Relaxed structures from a DFT study of Ta(NMe2)5 adsorbed on fluorinated monoclinic ZrO2(-111), with 18.0 F per nm²

They can include metastable forms and reference structures, such as a clean host or a free molecule. Learned potentials proposed many of the starting structures, and made any amorphous part.

A slab (C10F48H30N5O48TaZr36), relaxed in r2SCAN+rVV10 with the first 48 atoms held:
178
Lattice="11.9703 0 0 -4.9808 11.1149 0 0 0 35" pbc="T T F"
F 9.416 1.998 5.005
F 3.769 5.708 5.004
F -1.879 9.416 5
F 6.556 1.361 5.582
F 0.907 5.067 5.582
F 7.224 8.771 5.582
F 2.499 2.95 5.812
F 8.819 6.657 5.812
F 3.168 10.36 5.813
F -0.054 2.424 5.918
F 6.268 6.127 5.92
F 0.618 9.832 5.919
F 1.662 0.015 6.116
F 7.983 3.722 6.116
F 2.332 7.427 6.116
F 10.669 0.321 6.457
F 5.018 4.027 6.457
F -0.633 7.733 6.457
Zr 9.733 2.516 6.792
Zr 4.082 6.221 6.792
Zr -1.568 9.925 6.79
O 4.276 0.652 6.855
O -1.375 4.358 6.854
O 4.945 8.062 6.856
Zr 6.382 0.217 7.083
Zr 0.731 3.923 7.081
Zr 7.05 7.628 7.082
Zr 3.832 2.529 7.253
Zr -1.818 6.235 7.253
Zr 4.502 9.94 7.253
F 8.421 0.907 7.529
F 2.77 4.612 7.528
F -2.88 8.319 7.529
Zr 0.495 0.382 7.725
Zr 6.815 4.087 7.724
Zr 1.165 7.793 7.724
F 1.828 2.098 7.913
F 8.149 5.802 7.914
F 2.499 9.507 7.915
O 5.924 2.207 7.965
O 0.273 5.912 7.965
O 6.593 9.617 7.966
O -0.662 2.122 8.224
O 5.658 5.827 8.225
O 0.008 9.533 8.225
O 8.57 3.279 8.473
O 2.92 6.984 8.473
O -2.73 10.69 8.473
O 3.839 2.965 9.206
O -1.804 6.647 9.219
O 4.526 10.412 9.156
O 6.645 0.252 9.54
O 1.024 3.95 9.571
O 7.356 7.607 9.583
O 0.236 0.303 9.845
O 6.551 4.019 9.825
O 0.898 7.701 9.838
Zr 5.544 2.024 10.122
Zr -0.081 5.75 10.159
O 4.911 7.829 10.212
Zr 6.167 9.463 10.2
O 4.24 0.459 10.314
O -1.375 4.178 10.344
Zr 0.402 9.785 10.333
Zr -0.268 2.359 10.361
Zr 6.05 6.069 10.355
Zr 8.633 3.571 10.491
Zr 2.979 7.268 10.528
Zr -2.694 10.944 10.52
O 9.749 1.77 10.589
O 4.076 5.436 10.625
O -1.577 9.137 10.575
Zr 8.53 0.142 10.776
Zr 2.787 3.858 10.799
Zr -2.863 7.558 10.787
O 2.431 9.319 11.03
O 1.756 1.889 11.12
O 8.126 5.56 11.141
O 7.329 2.054 11.332
O 1.688 5.704 11.437
O -3.965 9.366 11.392
O 5.043 10.209 11.598
O 4.441 2.875 11.691
O -1.12 6.648 11.727
O 6.119 6.444 12.43
O 0.45 10.079 12.426
O -0.268 2.65 12.485
O 2.657 0.011 12.652
O 8.995 3.624 12.691
O 3.399 7.596 12.655
O 7.914 0.149 12.855
F 6.373 3.877 12.945
O 2.386 3.701 12.991
O -3.24 7.39 12.982
F 0.096 0.107 13.067
Zr 2.306 9.359 13.141
Zr 1.438 1.699 13.229
Zr 7.779 5.495 13.241
F 0.869 7.577 13.229
Zr 7.705 2.086 13.445
F 5.601 1.48 13.515
F -0.031 5.119 13.585
F 6.268 8.805 13.607
Zr -3.695 9.485 13.596
Zr 4.402 3.424 13.677
Zr 2.077 5.776 13.686
Zr -1.196 7.137 13.716
O 4.106 5.381 13.913
O -1.615 9.064 14.011
Zr -0.686 10.839 14.015
Zr -1.366 3.385 14.101
Zr 4.956 7.26 14.085
F 3.289 1.791 14.381
F -2.34 5.487 14.37
O 9.555 1.661 14.491
F 3.92 9.697 14.576
F 7.864 3.755 14.804
F 6.691 6.132 14.822
F 1.166 9.846 14.784
F 1.703 0.017 14.861
F 0.398 2.383 14.87
F 2.775 7.341 14.932
F 7.224 1.11 15.302
F 8.088 8.62 15.335
F 5.246 3.25 15.413
F 1.829 4.866 15.354
F -0.324 6.946 15.435
H 6.231 10.909 15.438
Zr 8.961 0.255 15.92
F -0.682 11.082 15.921
F -1.352 3.793 15.994
F 5.136 7.66 15.967
H 6.047 9.485 16.509
C 6.335 10.535 16.488
H -4.565 10.618 16.653
H 9.15 2.473 17.04
F 3.63 9.628 17.035
H -0.295 2.019 17.086
H 7.445 2.816 17.248
H 5.973 1.323 17.277
N 10.542 0.238 17.434
H 1.277 10.736 17.605
C 8.283 2.281 17.698
N 7.975 0.847 17.829
H 2.385 8.049 17.754
C 6.516 0.631 17.921
C 11.333 1.39 17.909
H 7.418 8.608 18.209
H 5.581 7.023 18.395
H 0.869 8.646 18.448
H 0.245 1.035 18.453
H 10.74 2.002 18.586
H 8.548 2.759 18.645
C 1.878 8.287 18.684
Ta 4.18 10.348 18.929
H 6.162 0.768 18.951
H 7.296 10.189 19.006
C 7.021 9.139 19.081
N 5.579 8.969 19.199
H 1.767 7.366 19.269
C 5.287 7.539 19.316
H 4.229 7.369 19.486
N 2.606 9.28 19.473
H 7.512 8.725 19.971
H 5.855 7.11 20.15
H 7.719 1.511 20.302
N 9.47 0.356 20.526
H 0.897 9.775 20.604
C 1.936 9.454 20.757
C 8.596 1.443 20.942
H 9.122 2.406 20.922
H 6.262 10.536 21.168
H 1.908 8.502 21.301
C 10.597 0.25 21.442
H 11.186 1.177 21.438
H 2.446 10.188 21.377
H 8.257 1.279 21.973
H 10.242 0.09 22.468

A slab (C10F48H30N5O48TaZr36), relaxed in r2SCAN+rVV10 with the first 48 atoms held:
178
Lattice="11.9703 0 0 -4.9808 11.1149 0 0 0 35" pbc="T T F"
F 9.416 1.998 5.005
F 3.769 5.708 5.004
F -1.879 9.416 5
F 6.556 1.361 5.582
F 0.907 5.067 5.582
F 7.224 8.771 5.582
F 2.499 2.95 5.812
F 8.819 6.657 5.812
F 3.168 10.36 5.813
F -0.054 2.424 5.918
F 6.268 6.127 5.92
F 0.618 9.832 5.919
F 1.662 0.015 6.116
F 7.983 3.722 6.116
F 2.332 7.427 6.116
F 10.669 0.321 6.457
F 5.018 4.027 6.457
F -0.633 7.733 6.457
Zr 9.733 2.516 6.792
Zr 4.082 6.221 6.792
Zr -1.568 9.925 6.79
O 4.276 0.652 6.855
O -1.375 4.358 6.854
O 4.945 8.062 6.856
Zr 6.382 0.217 7.083
Zr 0.731 3.923 7.081
Zr 7.05 7.628 7.082
Zr 3.832 2.529 7.253
Zr -1.818 6.235 7.253
Zr 4.502 9.94 7.253
F 8.421 0.907 7.529
F 2.77 4.612 7.528
F -2.88 8.319 7.529
Zr 0.495 0.382 7.725
Zr 6.815 4.087 7.724
Zr 1.165 7.793 7.724
F 1.828 2.098 7.913
F 8.149 5.802 7.914
F 2.499 9.507 7.915
O 5.924 2.207 7.965
O 0.273 5.912 7.965
O 6.593 9.617 7.966
O -0.662 2.122 8.224
O 5.658 5.827 8.225
O 0.008 9.533 8.225
O 8.57 3.279 8.473
O 2.92 6.984 8.473
O -2.73 10.69 8.473
O 3.852 2.964 9.198
O -1.799 6.67 9.196
O 4.522 10.378 9.204
O 6.659 0.243 9.519
O 1.006 3.945 9.51
O 7.323 7.654 9.516
O 0.223 0.289 9.841
O 6.544 3.992 9.84
O 0.894 7.7 9.839
Zr 5.559 2.02 10.129
Zr -0.092 5.724 10.123
Zr 6.221 9.434 10.135
O 4.25 0.464 10.309
Zr -0.284 2.363 10.337
O -1.4 4.166 10.303
Zr 6.036 6.067 10.336
O 4.921 7.87 10.314
Zr 0.387 9.774 10.338
Zr 8.607 3.541 10.544
Zr 2.956 7.242 10.541
Zr -2.693 10.952 10.542
O 9.724 1.736 10.572
O 4.071 5.439 10.559
O -1.579 9.148 10.564
Zr 2.772 3.882 10.747
Zr -2.879 7.586 10.745
Zr 8.424 0.178 10.763
O 1.78 1.91 11.034
O 8.096 5.612 11.034
O 2.455 9.315 11.034
O 7.322 1.959 11.376
O 1.667 5.66 11.366
O -3.977 9.369 11.372
O 4.479 2.936 11.684
O -1.172 6.634 11.675
O 5.135 10.334 11.703
O -0.249 2.639 12.405
O 6.061 6.316 12.408
O 0.424 10.044 12.397
O 2.658 0.08 12.662
O 8.991 3.796 12.658
O 3.325 7.466 12.651
F 0.175 0.125 12.928
O 2.402 3.698 12.902
O -3.246 7.393 12.89
O 3.071 11.104 12.922
F 6.504 3.801 12.982
F 0.845 7.514 12.967
Zr 1.511 1.826 13.141
Zr 7.829 5.526 13.147
Zr 2.184 9.226 13.134
F 5.551 1.288 13.364
F -0.096 4.988 13.357
F 6.24 8.676 13.351
Zr 4.492 3.371 13.632
Zr -1.16 7.066 13.62
Zr 5.185 10.774 13.658
Zr 7.599 1.972 13.797
Zr 1.952 5.688 13.779
Zr -3.681 9.395 13.766
O 9.706 1.544 14.014
O 4.052 5.252 14.018
O -1.573 8.952 13.979
Zr -1.412 3.389 14.097
Zr 4.909 7.093 14.099
Zr -0.735 10.801 14.109
F 3.297 1.877 14.43
F -2.354 5.579 14.434
F 3.985 9.242 14.384
F 1.018 9.605 14.743
F 0.344 2.17 14.758
F 6.665 5.901 14.767
F 8.393 3.459 14.974
F 2.742 7.177 14.965
F 6.641 10.336 15.008
F -2.847 10.846 14.985
F 5.816 2.961 15.082
F 0.18 6.646 15.064
F 7.393 0.844 15.306
F 1.782 4.542 15.287
F 8.163 8.213 15.259
F 4.585 0.199 15.897
F -1.086 3.893 15.889
F 5.249 7.664 15.88
H 4.413 10.743 16.349
H 1.109 7.97 16.864
H 4.679 5.197 16.978
H 2.138 9.403 17.028
H 3.179 6.142 17.128
H 5.782 9.906 17.121
C 4.967 10.597 17.316
H 10.36 0.475 17.557
C 1.508 8.705 17.574
C 3.891 5.529 17.678
H 7.731 8.291 17.669
H 7.494 0.319 17.902
H 6.763 6.828 17.867
H 3.374 4.622 18.024
H 0.647 9.263 17.976
N 4.112 10.101 18.344
H 1.141 6.253 18.446
C 7.223 7.654 18.405
N 2.258 8.049 18.622
C 3.131 11.093 18.745
N 4.451 6.27 18.783
H 6.103 4.951 18.99
H 7.299 10.23 18.961
H 8.001 7.255 19.075
N 6.23 8.405 19.143
H 8.612 0.864 19.162
C 1.45 6.988 19.204
Ta 4.2 8.235 19.208
H 2.461 10.69 19.506
C 5.304 5.416 19.587
H 0.532 7.398 19.648
C 6.847 9.584 19.728
H 4.721 4.6 20.037
H 2 6.459 19.985
H 6.117 10.177 20.282
H 5.778 5.981 20.391
H 7.652 9.297 20.42
H 1.912 8.998 21.046
N 3.937 8.439 21.162
H 5.901 7.918 21.704
C 2.686 8.831 21.792
C 4.952 8.179 22.169
H 2.816 9.753 22.373
H 2.336 8.052 22.484
H 4.648 7.355 22.828
H 5.109 9.064 22.801

A slab (F48O48Zr36), relaxed in r2SCAN+rVV10 with the first 48 atoms held:
132
Lattice="11.9703 0 0 -4.9808 11.1149 0 0 0 28" pbc="T T F"
F 9.416 1.998 5.005
F 3.769 5.708 5.004
F -1.879 9.416 5
F 6.556 1.361 5.582
F 0.907 5.067 5.582
F 7.224 8.771 5.582
F 2.499 2.95 5.812
F 8.819 6.657 5.812
F 3.168 10.36 5.813
F -0.054 2.424 5.918
F 6.268 6.127 5.92
F 0.618 9.832 5.919
F 1.662 0.015 6.116
F 7.983 3.722 6.116
F 2.332 7.427 6.116
F 10.669 0.321 6.457
F 5.018 4.027 6.457
F -0.633 7.733 6.457
Zr 9.733 2.516 6.792
Zr 4.082 6.221 6.792
Zr -1.568 9.925 6.79
O 4.276 0.652 6.855
O -1.375 4.358 6.854
O 4.945 8.062 6.856
Zr 6.382 0.217 7.083
Zr 0.731 3.923 7.081
Zr 7.05 7.628 7.082
Zr 3.832 2.529 7.253
Zr -1.818 6.235 7.253
Zr 4.502 9.94 7.253
F 8.421 0.907 7.529
F 2.77 4.612 7.528
F -2.88 8.319 7.529
Zr 0.495 0.382 7.725
Zr 6.815 4.087 7.724
Zr 1.165 7.793 7.724
F 1.828 2.098 7.913
F 8.149 5.802 7.914
F 2.499 9.507 7.915
O 5.924 2.207 7.965
O 0.273 5.912 7.965
O 6.593 9.617 7.966
O -0.662 2.122 8.224
O 5.658 5.827 8.225
O 0.008 9.533 8.225
O 8.57 3.279 8.473
O 2.92 6.984 8.473
O -2.73 10.69 8.473
O 3.833 2.927 9.211
O -1.798 6.663 9.203
O 4.5 10.393 9.178
O 1.012 3.942 9.534
O 6.625 0.247 9.552
O 7.35 7.616 9.559
O 0.228 0.3 9.835
O 6.547 3.993 9.836
O 0.906 7.714 9.841
Zr 5.536 2.019 10.137
Zr -0.07 5.731 10.123
O 4.919 7.835 10.233
Zr 6.171 9.46 10.198
Zr -0.289 2.355 10.334
O -1.381 4.174 10.342
Zr 6.049 6.061 10.34
O 4.25 0.444 10.421
Zr 0.404 9.789 10.359
O 9.714 1.763 10.538
Zr 8.624 3.557 10.496
Zr 2.975 7.247 10.53
Zr -2.71 10.935 10.525
O 4.068 5.427 10.569
O -1.557 9.141 10.605
Zr 8.549 0.123 10.838
Zr 2.778 3.864 10.795
Zr -2.885 7.567 10.761
O 1.739 1.9 11.083
O 8.137 5.571 11.093
O 2.417 9.348 11.085
O 7.314 1.998 11.387
O 1.679 5.675 11.395
O -3.961 9.385 11.374
O 5.106 10.28 11.624
O 4.435 2.901 11.708
O -1.143 6.629 11.67
O -0.356 2.493 12.448
O 6.105 6.333 12.394
O 3.43 7.56 12.574
O 0.491 10.075 12.628
O 2.529 0.034 12.661
O 8.963 3.651 12.664
O -3.215 7.359 12.943
F 0.866 7.582 12.946
O 2.329 3.69 12.959
F 6.354 3.868 12.991
O 7.965 0.107 13.064
Zr 1.374 1.747 13.172
Zr 7.804 5.494 13.218
Zr 2.307 9.225 13.183
F -0.07 4.955 13.375
F 6.424 8.623 13.424
Zr 7.632 2.145 13.478
F 0.133 0.046 13.6
F 5.567 1.473 13.563
Zr -1.145 7.082 13.595
Zr 4.348 3.455 13.702
Zr -3.649 9.415 13.701
Zr 1.951 5.75 13.767
O 4.003 5.404 13.921
O -1.526 8.969 13.946
Zr 4.982 7.231 14.028
Zr -0.816 10.892 14.015
Zr -1.402 3.375 14.144
F 4.331 9.397 14.223
O 9.564 1.622 14.335
F 3.234 1.811 14.41
F -2.28 5.511 14.384
F 0.415 2.467 14.831
F 7.968 3.78 14.789
F 6.692 6.105 14.785
F 2.619 7.483 14.781
F -2.783 10.815 15.04
F 0.187 6.677 15.051
F 2.157 9.946 15.178
Zr 8.879 0.001 15.283
F 1.878 4.703 15.349
F 5.283 3.299 15.367
F 8.058 8.503 15.356
F 7.349 1.304 15.464
F -0.162 10.9 15.783
F 5.012 7.597 15.896
F -1.411 3.724 16
F 4.905 10.951 16.855
